Relaxed point defects in SnMg16Te18 (P3)

Each is one defect in a periodic cell, named by the atoms that it adds and removes. Nearby atoms may have rearranged, and its site needn't be the most stable one. Unless it was free, the lattice is the bulk crystal's, which may come from another functional.

One interstitial Ag atom (AgMg16SnTe18), relaxed in r2SCAN+rVV10 with the lattice free:
36
Lattice="3.9529 6.8464 0.0007 3.9531 -6.8466 0.0007 -0.0038 -0.0002 -22.3796" pbc="T T T"
Sn 0.032 0.061 -22.375
Mg 3.986 -2.221 -22.256
Ag 3.982 2.347 -22.188
Te 3.997 -2.213 -19.476
Te 0.044 0.068 -19.401
Te 3.998 2.35 -19.431
Mg 2.641 -4.461 -18.527
Mg 2.729 0.085 -18.528
Mg 2.669 4.582 -18.528
Te 2.69 -4.494 -15.733
Te 6.624 -2.205 -15.732
Te 2.675 0.058 -15.734
Mg 3.996 -2.214 -14.802
Mg 0.044 0.068 -14.817
Mg 3.996 2.35 -14.84
Te 3.995 -2.215 -12.01
Te 0.042 0.067 -12.026
Te 3.995 2.35 -12.04
Mg 2.672 -4.501 -11.111
Mg 2.676 0.074 -11.111
Mg 2.683 4.629 -11.111
Te 2.673 -4.507 -8.317
Te 2.669 0.07 -8.316
Te 2.682 4.63 -8.316
Mg 3.992 -2.218 -7.426
Mg 0.039 0.064 -7.386
Mg 3.992 2.346 -7.394
Te 3.991 -2.22 -4.636
Te 0.038 0.063 -4.582
Te 3.992 2.344 -4.603
Mg 2.677 -4.489 -3.699
Mg 6.613 -2.224 -3.703
Mg 2.682 0.053 -3.701
Te 2.601 -4.395 -0.903
Te 2.798 0.068 -0.904
Te 2.612 4.511 -0.907
